Relaxed point defects in LiO (P63/mmc)

Each is one defect in a periodic cell, named by the atoms that it adds and removes. Nearby atoms may have rearranged, and its site needn't be the most stable one. Unless it was free, the lattice is the bulk crystal's, which may come from another functional.

One interstitial H atom (HLi28O28, net moment 1 μB), relaxed in r2SCAN with the lattice free:
57
Lattice="0.0004 0.024 -7.7015 -6.2535 -5.3738 0.0179 -1.5619 8.059 -0.0263" pbc="T T T"
Li -3.15 -0.008 -7.684
Li -0.007 0.034 -7.675
Li -4.709 2.682 -7.707
Li -3.076 5.383 -7.7
O -6.25 -1.775 -6.864
O -3.136 3.592 -6.557
O -1.556 6.27 -6.571
O -3.109 -1.773 -6.544
O -4.697 0.892 -6.55
O -1.561 0.927 -6.538
O -6.254 3.613 -6.547
Li -4.802 -0.959 -5.763
Li -1.555 -0.881 -5.778
Li -6.257 1.799 -5.792
Li -3.142 1.783 -5.755
Li -1.445 4.413 -5.783
Li -4.676 4.481 -5.766
Li -6.251 -3.462 -5.731
O -3.131 -1.779 -5.019
O -4.699 0.893 -5.021
O -1.561 0.913 -5.01
O -6.25 3.597 -5.019
O -3.112 3.587 -5.031
O -1.56 6.268 -5.043
O -6.251 -1.792 -4.605
Li -6.255 0.041 -3.853
Li -3.14 -0.012 -3.878
Li -0.005 0.018 -3.868
Li -4.702 2.684 -3.862
Li -3.091 5.377 -3.907
Li -4.676 -2.685 -3.816
Li -1.574 2.686 -3.836
O -4.646 -0.885 -2.711
O -1.555 -0.893 -2.696
O -6.247 1.785 -2.701
O -3.126 1.795 -2.697
O -4.704 4.47 -2.709
O -1.6 4.497 -2.729
O -6.258 -3.593 -2.627
Li -6.252 -1.76 -2.039
Li -3.142 3.588 -1.966
Li -1.567 6.278 -1.952
Li -3.092 -1.794 -1.949
Li -4.684 0.888 -1.939
Li -1.577 0.882 -1.925
Li -6.257 3.567 -1.931
O -4.659 -0.916 -1.192
O -1.559 -0.902 -1.163
O -6.25 1.773 -1.171
O -3.151 1.777 -1.169
O -4.676 4.455 -1.181
O -1.584 4.467 -1.21
O -6.259 -3.616 -1.108
Li -4.459 -2.715 0.004
H -6.253 -2.285 -0.007
Li -6.252 -0.013 -0.047
Li -1.789 2.646 -0.009
